Relaxed structures from a DFT study of the reaction O-H* + Sn(NMe2)4 → O-Sn(NMe2)3* + HNMe2 (first ligand exchange) on hydroxylated bixbyite In2O3(111), with 3.4 bridging OH per nm²

They can include metastable forms and reference structures, such as a clean host or a free molecule. Learned potentials proposed many of the starting structures, and made any amorphous part.

A slab (C8H36In48N4O78Sn), relaxed in r2SCAN+rVV10 with the first 49 atoms held:
175
Lattice="14.3236 0 0 -7.1618 12.4046 0 0 0 30" pbc="T T F"
H 4.276 0.312 6.001
H 11.913 3.546 6
H 5.291 8.563 6
H 0.086 6.326 6.257
H -1.729 9.163 6.256
H 1.632 9.319 6.257
O 4.125 0.157 6.938
O 12.12 3.493 6.937
O 5.232 8.755 6.94
O -0.043 6.332 7.211
O 1.694 9.202 7.21
O -1.659 9.272 7.21
O 3.449 5.996 7.622
O -3.697 6.417 7.621
O 0.241 12.394 7.621
O 8.838 3.029 7.812
O 5.363 3.233 7.812
O 7.277 6.14 7.812
O 10.528 0.131 7.859
O 2.008 3.218 7.858
O 8.942 9.053 7.859
In -1.904 5.331 8.169
In 3.492 8.091 8.17
In -1.595 11.385 8.169
In 3.666 1.933 8.328
In 7.031 1.986 8.265
In 10.812 2.209 8.328
In 9.084 5.096 8.264
In 5.364 5.319 8.264
In 7 8.26 8.328
In -0.003 8.269 8.389
In 1.7 5.216 8.525
In -3.497 8.32 8.525
In 1.79 11.269 8.525
In 0.347 2.245 8.673
In -5.394 10.978 8.673
In 5.04 11.583 8.672
O 1.87 0.644 8.817
O 12.826 1.298 8.816
O 6.782 10.46 8.818
O -0.257 4.351 9.133
O 3.517 10.007 9.134
O -3.268 10.448 9.133
O 5.279 0.783 9.196
O 11.002 4.181 9.196
O 5.197 7.437 9.195
O -1.653 7.294 9.305
O 1.667 7.327 9.305
O -0.021 10.185 9.306
O 7.334 2.24 10.333
O 5.455 4.942 10.33
O 8.729 5.184 10.342
O 10.543 1.835 10.543
O 3.472 2.36 10.525
O 7.452 8.199 10.52
O 1.948 4.903 10.694
O -3.911 8.27 10.687
O 1.956 11.646 10.707
O 0.301 2.035 10.837
O -5.553 11.145 10.828
O 5.25 11.637 10.848
In 12.546 1.35 11.143
In 2.049 0.873 11.165
In 5.382 1.323 11.179
In 10.501 4.033 11.209
In 5.579 7.074 11.208
In 6.889 10.178 11.152
In 0.005 4.152 11.306
In -3.588 10.335 11.301
In 3.552 10.304 11.334
In 7.168 4.113 11.37
In 8.777 1.178 11.53
In 3.817 4.239 11.468
In 1.795 6.946 11.474
In 8.908 6.975 11.463
In -2.059 7.388 11.451
In 0.272 10.471 11.454
O -0.289 6.263 11.775
O 1.857 9.018 11.828
O -1.615 9.529 11.753
O -1.925 3.405 11.929
O 6.856 0.088 12.05
O 5.2 9.039 11.96
O -3.27 12.394 11.95
O 10.843 5.92 12.133
O 3.786 6.442 12.148
O 5.6 3.045 12.39
O 8.899 3.248 12.406
O 7.005 6.009 12.376
O 12.671 0.985 13.25
O 7.287 10.432 13.245
O 1.62 0.975 13.306
O 0.277 3.962 13.477
O 3.325 4.099 13.47
O 9.03 7.449 13.474
O -3.881 10.177 13.463
O 3.51 10.627 13.474
O 9.076 0.729 13.661
O 0.301 10.327 13.743
O 1.523 6.972 13.801
O -1.847 7.623 13.809
In -0.332 6.032 13.946
In -1.797 9.695 13.926
In -1.68 3.046 14.093
In 2.019 9.118 14.108
In 5.377 9.478 14.108
In -3.747 12.344 14.104
In 7.099 0.096 14.154
In 7.14 12.356 14.195
In 3.521 6.099 14.332
In 10.666 6.327 14.328
In 10.982 0.107 14.447
In 7.298 6.277 14.444
In 8.755 9.278 14.443
In 1.88 2.941 14.46
In 8.975 2.913 14.488
In 5.19 3.198 14.454
O -1.992 5.047 14.776
O -1.873 11.631 14.782
O 7.009 2.13 14.902
O 8.964 5.014 14.895
O 5.47 5.255 14.911
O 3.813 8.204 14.896
O 3.654 1.847 15.035
O 10.909 2.22 15.035
O 6.915 8.282 15.047
O 5.551 11.4 15.208
O 0.017 1.959 15.38
O -5.453 11.39 15.389
O 2.202 4.761 15.727
O -4.09 8.117 15.694
H 0.131 7.338 16.202
O 2.821 11.501 16.249
H -0.139 1.969 16.331
H -0.731 9.47 16.273
H -5.391 11.517 16.341
N 1.335 9.055 16.38
H 0.298 10.902 16.406
H 2.462 4.642 16.646
H 1.832 6.999 16.566
H -4.228 7.971 16.634
H 5.349 10.94 16.6
C 0.176 9.875 16.741
C 1.011 7.68 16.769
H 2.461 12.185 16.826
H 5.123 7.459 16.861
H 6.487 9.005 17.18
H 4.008 6.168 17.277
Sn 3.086 9.727 17.488
N 5.163 10.584 17.607
C 4.579 7.017 17.692
H 0.736 7.613 17.828
H -0.003 9.869 17.823
C 6.284 9.709 17.987
H 7.179 10.323 18.145
H 11.482 0.038 18.156
H 0.992 11.981 18.199
H 6.082 12.339 18.305
H 5.306 6.585 18.398
N 3.724 7.97 18.366
C 5.143 11.793 18.447
H 2.375 6.421 18.923
H 6.054 9.168 18.906
C 1.504 11.823 19.149
N 2.281 10.605 19.156
C 2.888 7.304 19.341
H 9.277 0.314 19.361
H 5.046 11.535 19.5
H 2.126 7.972 19.744
H 0.721 11.79 19.92
H 3.498 6.947 20.185
H 3.618 9.591 20.428
C 2.869 10.383 20.461
H 3.356 11.293 20.849
H 2.106 10.096 21.201

A slab (C8H36In48N4O78Sn), relaxed in r2SCAN+rVV10 with the first 49 atoms held:
175
Lattice="14.3236 0 0 -7.1618 12.4046 0 0 0 30" pbc="T T F"
H 4.276 0.312 6.001
H 11.913 3.546 6
H 5.291 8.563 6
H 0.086 6.326 6.257
H -1.729 9.163 6.256
H 1.632 9.319 6.257
O 4.125 0.157 6.938
O 12.12 3.493 6.937
O 5.232 8.755 6.94
O -0.043 6.332 7.211
O 1.694 9.202 7.21
O -1.659 9.272 7.21
O 3.449 5.996 7.622
O -3.697 6.417 7.621
O 0.241 12.394 7.621
O 8.838 3.029 7.812
O 5.363 3.233 7.812
O 7.277 6.14 7.812
O 10.528 0.131 7.859
O 2.008 3.218 7.858
O 8.942 9.053 7.859
In -1.904 5.331 8.169
In 3.492 8.091 8.17
In -1.595 11.385 8.169
In 3.666 1.933 8.328
In 7.031 1.986 8.265
In 10.812 2.209 8.328
In 9.084 5.096 8.264
In 5.364 5.319 8.264
In 7 8.26 8.328
In -0.003 8.269 8.389
In 1.7 5.216 8.525
In -3.497 8.32 8.525
In 1.79 11.269 8.525
In 0.347 2.245 8.673
In -5.394 10.978 8.673
In 5.04 11.583 8.672
O 1.87 0.644 8.817
O 12.826 1.298 8.816
O 6.782 10.46 8.818
O -0.257 4.351 9.133
O 3.517 10.007 9.134
O -3.268 10.448 9.133
O 5.279 0.783 9.196
O 11.002 4.181 9.196
O 5.197 7.437 9.195
O -1.653 7.294 9.305
O 1.667 7.327 9.305
O -0.021 10.185 9.306
O 7.335 2.239 10.334
O 5.458 4.939 10.328
O 8.729 5.184 10.343
O 10.544 1.836 10.545
O 3.473 2.357 10.524
O 7.453 8.2 10.521
O 1.944 4.902 10.692
O -3.911 8.27 10.687
O 1.959 11.645 10.709
O 0.301 2.035 10.837
O -5.554 11.145 10.829
O 5.251 11.639 10.849
In 12.548 1.351 11.142
In 2.048 0.872 11.166
In 5.384 1.32 11.179
In 10.501 4.034 11.209
In 5.579 7.076 11.208
In 6.89 10.179 11.156
In 0.005 4.154 11.307
In -3.588 10.335 11.301
In 3.556 10.305 11.338
In 7.168 4.114 11.37
In 8.778 1.177 11.528
In 3.816 4.236 11.456
In 1.791 6.948 11.472
In 8.907 6.975 11.464
In -2.061 7.388 11.451
In 0.278 10.465 11.455
O -0.29 6.264 11.776
O 1.864 9.019 11.831
O -1.612 9.53 11.752
O -1.924 3.407 11.928
O 6.857 0.081 12.048
O 5.202 9.041 11.96
O -3.27 12.394 11.951
O 10.843 5.919 12.134
O 3.78 6.433 12.129
O 5.604 3.04 12.39
O 8.898 3.25 12.404
O 7.001 6.01 12.378
O 1.619 0.976 13.307
O 12.678 0.989 13.251
O 7.285 10.436 13.251
O 0.278 3.967 13.481
O 3.325 4.086 13.458
O 9.031 7.45 13.472
O -3.881 10.177 13.463
O 3.517 10.631 13.486
O 9.076 0.732 13.659
O 1.513 6.981 13.809
O -1.852 7.626 13.807
O 0.31 10.319 13.755
In -0.335 6.04 13.949
In -1.796 9.696 13.921
In -1.677 3.056 14.092
In 2.04 9.117 14.12
In 5.384 9.472 14.117
In -3.748 12.344 14.103
In 7.1 0.092 14.151
In 7.14 12.357 14.202
In 3.521 6.083 14.307
In 10.663 6.329 14.328
In 10.988 0.125 14.438
In 7.291 6.28 14.45
In 8.757 9.277 14.446
In 1.88 2.942 14.462
In 8.972 2.92 14.485
In 5.191 3.192 14.453
O -1.992 5.054 14.78
O 3.834 8.161 14.841
O -1.872 11.629 14.78
O 7.012 2.124 14.907
O 8.96 5.018 14.9
O 5.469 5.245 14.912
O 3.653 1.846 15.039
O 10.91 2.238 15.024
O 6.925 8.284 15.05
O 5.544 11.405 15.216
O 0.02 1.96 15.385
O -5.45 11.394 15.392
O 2.217 4.774 15.72
O -4.087 8.118 15.698
H -0.643 9.578 16.218
H -0.132 1.973 16.336
H 0.14 7.461 16.335
H -5.377 11.528 16.343
O 2.833 11.66 16.289
N 1.411 9.133 16.427
H 1.851 7.055 16.507
H 0.381 10.993 16.476
H 2.513 4.666 16.629
H -4.247 7.959 16.633
H 5.294 11.064 16.615
H 2.25 12.313 16.692
C 1.083 7.753 16.821
C 0.235 9.952 16.756
H 4.001 7.146 16.9
H 6.088 8.92 17.239
Sn 3.018 9.974 17.625
N 5.113 10.745 17.643
H -0.013 9.908 17.822
H 7.13 10.21 17.844
H 0.937 7.656 17.903
C 4.048 7.06 17.986
C 6.143 9.744 17.95
H 11.789 0.337 18.062
H 5.105 6.881 18.243
H 3.487 6.163 18.301
C 5.246 11.947 18.478
H 6.289 12.281 18.474
H 9.695 0.544 18.599
N 3.54 8.252 18.624
H 7.963 0.147 18.701
H 6.039 9.371 18.968
C 1.794 12.362 19.148
N 2.144 10.959 19.19
H 4.94 11.751 19.507
H 0.191 10.451 19.866
C 3.889 8.308 20.026
H 1.395 9.157 19.983
C 1.251 10.234 20.074
H 8.924 0.369 20.166
H 4.95 8.065 20.197
H 3.698 9.297 20.447
H 3.305 7.58 20.613
H 1.43 10.51 21.124

A slab (C8H36In48N4O78Sn), relaxed in r2SCAN+rVV10 with the first 49 atoms held:
175
Lattice="14.3236 0 0 -7.1618 12.4046 0 0 0 30" pbc="T T F"
H 4.276 0.312 6.001
H 11.913 3.546 6
H 5.291 8.563 6
H 0.086 6.326 6.257
H -1.729 9.163 6.256
H 1.632 9.319 6.257
O 4.125 0.157 6.938
O 12.12 3.493 6.937
O 5.232 8.755 6.94
O -0.043 6.332 7.211
O 1.694 9.202 7.21
O -1.659 9.272 7.21
O 3.449 5.996 7.622
O -3.697 6.417 7.621
O 0.241 12.394 7.621
O 8.838 3.029 7.812
O 5.363 3.233 7.812
O 7.277 6.14 7.812
O 10.528 0.131 7.859
O 2.008 3.218 7.858
O 8.942 9.053 7.859
In -1.904 5.331 8.169
In 3.492 8.091 8.17
In -1.595 11.385 8.169
In 3.666 1.933 8.328
In 7.031 1.986 8.265
In 10.812 2.209 8.328
In 9.084 5.096 8.264
In 5.364 5.319 8.264
In 7 8.26 8.328
In -0.003 8.269 8.389
In 1.7 5.216 8.525
In -3.497 8.32 8.525
In 1.79 11.269 8.525
In 0.347 2.245 8.673
In -5.394 10.978 8.673
In 5.04 11.583 8.672
O 1.87 0.644 8.817
O 12.826 1.298 8.816
O 6.782 10.46 8.818
O -0.257 4.351 9.133
O 3.517 10.007 9.134
O -3.268 10.448 9.133
O 5.279 0.783 9.196
O 11.002 4.181 9.196
O 5.197 7.437 9.195
O -1.653 7.294 9.305
O 1.667 7.327 9.305
O -0.021 10.185 9.306
O 7.272 2.266 10.343
O 8.711 5.195 10.324
O 5.405 4.94 10.352
O 10.533 1.846 10.517
O 7.457 8.215 10.507
O 3.478 2.369 10.576
O 1.96 4.877 10.726
O -3.901 8.268 10.682
O 1.943 11.651 10.681
O 0.288 2.024 10.838
O -5.558 11.125 10.835
O 5.263 11.649 10.832
In 2.054 0.859 11.133
In 6.883 10.178 11.136
In 5.389 1.322 11.224
In 12.524 1.348 11.152
In 10.488 4.047 11.201
In 5.559 7.064 11.2
In -0.001 4.137 11.307
In -3.577 10.316 11.296
In 3.568 10.345 11.295
In 8.737 1.206 11.449
In 7.124 4.143 11.39
In 8.907 6.981 11.443
In -2.05 7.384 11.45
In 0.254 10.496 11.446
In 1.81 6.918 11.469
In 3.812 4.231 11.615
O -0.271 6.256 11.782
O 1.885 9.016 11.762
O -1.604 9.516 11.771
O -1.94 3.388 11.941
O 5.19 9.038 11.917
O -3.269 12.361 11.911
O 6.851 0.06 12.122
O 10.853 5.925 12.126
O 3.779 6.43 12.187
O 7.028 6.061 12.342
O 8.868 3.334 12.37
O 5.544 3.075 12.473
O 1.598 0.921 13.251
O 12.606 0.922 13.27
O 7.191 10.469 13.272
O 9.121 0.846 13.443
O 3.602 10.699 13.431
O 0.268 3.922 13.48
O 9.053 7.49 13.453
O -3.874 10.169 13.473
O 3.283 4.188 13.704
O -1.85 7.609 13.804
O 0.363 10.216 13.771
In -0.333 6.025 13.943
O 1.512 6.973 13.89
In 2.106 9.13 13.924
In -1.756 9.667 13.953
In -1.703 3.035 14.102
In 5.388 9.453 14.064
In -3.672 12.272 14.052
In 7.116 12.373 14.168
In 7.322 0.006 14.306
In -3.644 6.336 14.322
In 10.822 0.175 14.432
In 1.863 2.798 14.353
In 8.972 2.948 14.434
In 3.612 6.174 14.427
In 7.358 6.319 14.408
In 8.76 9.293 14.468
In 5.241 3.19 14.63
O 3.801 8.272 14.735
O -1.978 5.042 14.779
O 5.572 5.318 14.816
O -1.778 11.579 14.787
O 3.656 1.744 14.887
O 7.092 2.097 14.896
O 9.003 5.046 14.888
O 10.886 2.256 15.041
O 6.926 8.32 15.035
O -0.106 1.847 15.35
O -5.522 11.386 15.376
O 5.444 11.429 15.375
O -4.093 8.119 15.694
O 1.933 11.855 15.67
O 1.822 3.866 16.234
H -0.249 1.765 16.298
H 5.53 11.289 16.323
H -5.451 11.51 16.329
H 1.905 7.705 16.531
H -4.192 7.988 16.641
H 1.88 12.04 16.613
H 1.162 6.097 16.673
H 1.16 3.447 16.801
N 3.273 6.119 16.797
H 5.278 6.79 16.82
H 2.315 1.339 16.913
H 4.514 1.231 16.961
N 5.117 3.256 17.014
H 7.192 3.586 17.012
C 1.956 6.742 17.049
H 4.083 8.051 17.038
H 6.247 1.497 17.122
H 6.223 5.051 17.202
C 4.333 7.024 17.307
C 5.264 1.848 17.447
C 6.301 4.007 17.488
Sn 3.324 4.145 17.75
H 1.001 0.911 18.047
C 2.034 1.306 17.968
H 1.77 6.936 18.11
H 4.462 6.942 18.386
H 2.684 0.558 18.458
H 5.194 1.734 18.535
N 2.137 2.612 18.577
H 6.424 3.937 18.573
N 3.887 4.883 19.607
H 2.755 6.658 19.711
C 1.842 2.548 19.99
H 4.896 3.074 20.003
H 0.818 2.177 20.147
C 3.308 5.974 20.349
H 1.911 3.535 20.444
H 2.516 1.871 20.541
C 4.601 3.999 20.5
H 5.518 4.477 20.879
H 4.089 6.566 20.855
H 2.617 5.626 21.138
H 4 3.714 21.379

A slab (C8H36In48N4O78Sn), relaxed in r2SCAN+rVV10 with the first 49 atoms held:
175
Lattice="14.3236 0 0 -7.1618 12.4046 0 0 0 30" pbc="T T F"
H 4.276 0.312 6.001
H 11.913 3.546 6
H 5.291 8.563 6
H 0.086 6.326 6.257
H -1.729 9.163 6.256
H 1.632 9.319 6.257
O 4.125 0.157 6.938
O 12.12 3.493 6.937
O 5.232 8.755 6.94
O -0.043 6.332 7.211
O 1.694 9.202 7.21
O -1.659 9.272 7.21
O 3.449 5.996 7.622
O -3.696 6.416 7.621
O 0.241 12.394 7.621
O 8.838 3.029 7.812
O 5.363 3.233 7.812
O 7.277 6.14 7.812
O 10.528 0.13 7.859
O 2.008 3.218 7.858
O 8.942 9.052 7.859
In -1.904 5.331 8.169
In 3.492 8.091 8.17
In -1.595 11.385 8.169
In 3.666 1.933 8.328
In 7.031 1.986 8.265
In 10.812 2.209 8.328
In 9.084 5.096 8.264
In 5.364 5.319 8.264
In 7 8.26 8.328
In -0.003 8.269 8.389
In 1.7 5.216 8.525
In -3.497 8.32 8.525
In 1.79 11.269 8.525
In 0.347 2.245 8.673
In -5.394 10.978 8.673
In 5.04 11.583 8.672
O 1.87 0.644 8.817
O 12.826 1.298 8.816
O 6.782 10.46 8.818
O -0.257 4.351 9.133
O 3.517 10.007 9.134
O -3.268 10.448 9.133
O 5.279 0.783 9.196
O 11.002 4.181 9.196
O 5.198 7.437 9.195
O -1.653 7.294 9.305
O 1.667 7.327 9.305
O -0.021 10.185 9.306
O 7.272 2.266 10.343
O 8.711 5.194 10.324
O 5.404 4.939 10.352
O 10.533 1.845 10.516
O 7.457 8.216 10.506
O 3.477 2.369 10.575
O 1.96 4.877 10.724
O -3.9 8.268 10.681
O 1.943 11.651 10.681
O 0.288 2.024 10.837
O -5.558 11.125 10.834
O 5.263 11.649 10.831
In 2.054 0.859 11.132
In 6.884 10.178 11.137
In 5.389 1.322 11.224
In 12.524 1.349 11.151
In 10.487 4.046 11.201
In 5.558 7.064 11.2
In -0.001 4.138 11.308
In -3.577 10.316 11.296
In 3.569 10.345 11.296
In 7.123 4.142 11.39
In 8.908 6.981 11.443
In -2.05 7.384 11.45
In 0.255 10.496 11.446
In 8.737 1.206 11.451
In 1.809 6.919 11.469
In 3.811 4.231 11.615
O -0.271 6.257 11.782
O 1.885 9.017 11.763
O -1.603 9.516 11.771
O -1.941 3.389 11.939
O 5.19 9.038 11.917
O -3.269 12.36 11.91
O 6.852 0.06 12.12
O 10.853 5.925 12.125
O 3.778 6.43 12.186
O 7.029 6.062 12.339
O 8.868 3.334 12.37
O 5.543 3.074 12.472
O 1.599 0.92 13.248
O 12.608 0.925 13.271
O 7.191 10.469 13.273
O 9.121 0.846 13.444
O 3.605 10.7 13.432
O 0.267 3.922 13.479
O 9.053 7.49 13.452
O -3.874 10.168 13.472
O 3.28 4.187 13.702
O -1.849 7.609 13.804
O 0.363 10.216 13.771
In -0.332 6.026 13.944
O 1.512 6.974 13.892
In 2.107 9.132 13.927
In -1.756 9.667 13.953
In -1.705 3.036 14.101
In 5.388 9.452 14.066
In -3.673 12.272 14.052
In 7.116 12.373 14.167
In 7.32 0.006 14.306
In -3.643 6.337 14.322
In 10.822 0.176 14.435
In 1.861 2.797 14.357
In 8.97 2.948 14.435
In 3.609 6.174 14.426
In 7.358 6.318 14.406
In 8.761 9.293 14.469
In 5.237 3.19 14.628
O 3.801 8.272 14.737
O -1.978 5.043 14.778
O 5.571 5.318 14.809
O -1.779 11.58 14.785
O 3.653 1.744 14.888
O 7.089 2.097 14.895
O 9.003 5.045 14.886
O 10.885 2.257 15.039
O 6.926 8.319 15.034
O -0.096 1.849 15.348
O -5.52 11.386 15.376
O 5.446 11.432 15.375
O -4.093 8.12 15.693
O 1.935 11.853 15.668
O 1.824 3.887 16.228
H -0.217 1.768 16.3
H 5.536 11.301 16.324
H -5.446 11.509 16.329
H 1.936 7.731 16.549
H -4.198 7.986 16.639
H 1.886 12.024 16.613
H 1.177 6.13 16.679
H 5.283 6.829 16.736
H 1.152 3.486 16.796
N 3.288 6.128 16.797
H 2.295 1.354 16.933
H 4.491 1.239 16.981
N 5.107 3.261 17.015
H 7.183 3.59 17.018
H 6.228 1.496 17.106
C 1.978 6.763 17.059
H 4.093 8.058 17.109
H 6.214 5.056 17.208
C 4.369 7.019 17.295
C 5.253 1.853 17.449
C 6.291 4.011 17.492
Sn 3.32 4.159 17.753
C 2.007 1.334 17.987
H 0.97 0.949 18.062
H 1.795 6.95 18.122
H 4.569 6.873 18.356
H 2.645 0.584 18.489
H 5.205 1.744 18.539
N 2.117 2.644 18.584
H 6.409 3.94 18.577
N 3.891 4.893 19.61
H 2.852 6.726 19.691
C 1.8 2.601 19.993
H 4.812 3.044 20.027
H 0.767 2.251 20.139
C 3.377 6.027 20.336
H 1.882 3.592 20.437
C 4.572 3.992 20.51
H 2.453 1.918 20.562
H 4.193 6.588 20.821
H 5.517 4.43 20.87
H 2.679 5.728 21.139
H 3.969 3.755 21.402

A slab (C6H29In48N3O78Sn), relaxed in r2SCAN+rVV10 with the first 49 atoms held:
165
Lattice="14.3236 0 0 -7.1618 12.4046 0 0 0 30" pbc="T T F"
H 4.276 0.312 6.001
H 11.913 3.546 6
H 5.291 8.563 6
H 0.086 6.326 6.257
H -1.729 9.163 6.256
H 1.632 9.319 6.257
O 4.125 0.157 6.938
O 12.12 3.493 6.937
O 5.232 8.755 6.94
O -0.043 6.332 7.211
O 1.694 9.202 7.21
O -1.659 9.272 7.21
O 3.449 5.996 7.622
O -3.697 6.417 7.621
O 0.241 12.394 7.621
O 8.838 3.029 7.812
O 5.363 3.233 7.812
O 7.277 6.14 7.812
O 10.528 0.131 7.859
O 2.008 3.218 7.858
O 8.942 9.053 7.859
In -1.904 5.331 8.169
In 3.492 8.091 8.17
In -1.595 11.385 8.169
In 3.666 1.933 8.328
In 7.031 1.986 8.265
In 10.812 2.209 8.328
In 9.084 5.096 8.264
In 5.364 5.319 8.264
In 7 8.26 8.328
In -0.003 8.269 8.389
In 1.7 5.216 8.525
In -3.497 8.32 8.525
In 1.79 11.269 8.525
In 0.347 2.245 8.673
In -5.394 10.978 8.673
In 5.04 11.583 8.672
O 1.87 0.644 8.817
O 12.826 1.298 8.816
O 6.782 10.46 8.818
O -0.257 4.351 9.133
O 3.517 10.007 9.134
O -3.268 10.448 9.133
O 5.279 0.783 9.196
O 11.002 4.181 9.196
O 5.197 7.437 9.195
O -1.653 7.294 9.305
O 1.667 7.327 9.305
O -0.021 10.185 9.306
O 7.317 2.255 10.323
O 5.457 4.944 10.325
O 8.723 5.215 10.329
O 10.553 1.845 10.525
O 3.479 2.342 10.524
O 7.45 8.219 10.525
O 1.942 4.886 10.689
O -3.909 8.281 10.689
O 1.961 11.639 10.694
O 0.296 2.023 10.846
O -5.561 11.143 10.848
O 5.247 11.642 10.851
In 2.055 0.873 11.176
In 5.411 1.288 11.2
In 12.541 1.344 11.158
In 10.505 4.051 11.206
In 5.569 7.073 11.203
In 6.882 10.191 11.164
In 0.006 4.141 11.309
In -3.585 10.336 11.308
In 3.555 10.311 11.336
In 7.166 4.137 11.367
In -2.058 7.396 11.45
In 8.759 1.2 11.451
In 3.822 4.217 11.451
In 1.793 6.932 11.462
In 8.903 6.99 11.461
In 0.278 10.482 11.465
O -0.29 6.256 11.772
O 1.88 9.007 11.823
O -1.611 9.534 11.755
O -1.926 3.392 11.939
O 5.199 9.04 11.943
O -3.265 12.386 11.954
O 6.874 0.064 12.111
O 10.847 5.933 12.133
O 3.773 6.413 12.121
O 5.607 3.041 12.374
O 8.891 3.332 12.377
O 6.995 6.035 12.38
O 12.671 0.947 13.292
O 1.65 0.975 13.324
O 7.193 10.484 13.311
O 9.134 0.852 13.458
O 0.274 3.948 13.493
O 3.335 4.058 13.452
O 9.028 7.488 13.463
O -3.878 10.203 13.492
O 3.566 10.626 13.512
O 1.504 6.939 13.831
O -1.859 7.636 13.801
O 0.352 10.258 13.757
In -0.354 6.032 13.938
In -1.768 9.708 13.923
In -1.681 3.06 14.099
In 2.06 9.054 14.081
In 5.369 9.424 14.097
In -3.674 12.345 14.118
In 7.156 12.397 14.236
In 7.326 0.024 14.283
In 3.528 6.033 14.303
In 10.656 6.35 14.323
In 10.867 0.181 14.408
In 5.243 3.154 14.444
In 1.9 2.926 14.462
In 8.975 2.953 14.451
In 7.287 6.29 14.45
In 8.754 9.297 14.466
O -2.001 5.063 14.779
O 3.851 8.1 14.758
O -1.782 11.621 14.796
O 7.063 2.115 14.896
O 8.964 5.052 14.899
O 5.485 5.216 14.905
O 10.908 2.276 15.011
O 3.686 1.836 15.053
O 6.923 8.301 15.055
O 0.029 1.939 15.404
O -5.49 11.404 15.411
O 5.444 11.461 15.367
O 2.231 4.732 15.741
O -4.1 8.126 15.714
O 1.997 12.032 15.752
H -0.561 8.324 16.103
H -0.419 10.093 16.284
H 5.188 11.293 16.308
H -0.123 1.945 16.355
N 1.413 9.014 16.441
H -5.434 11.513 16.366
H 2.603 4.569 16.614
H 1.363 6.913 16.632
H -4.31 7.927 16.631
C -0.044 9.13 16.642
H 2.934 7.64 16.935
H 4.679 8.787 16.976
C 1.867 7.771 17.088
Sn 2.23 10.808 17.223
H 7.283 0.495 17.598
H -0.317 9.034 17.701
N 4.221 10.694 17.765
C 4.875 9.388 17.866
H 5.961 9.535 17.919
H 1.639 7.767 18.163
H -0.932 11.708 18.389
C -0.018 12.312 18.508
H 11.222 0.114 18.816
H 4.573 8.821 18.758
N 1.162 11.513 18.789
C 4.553 11.549 18.904
H 5.638 11.715 18.923
H 6.97 0.611 19.332
H 4.272 11.11 19.872
H 0.172 10.02 19.96
C 1.035 10.707 19.985
H 1.935 10.108 20.149
H 0.906 11.352 20.865
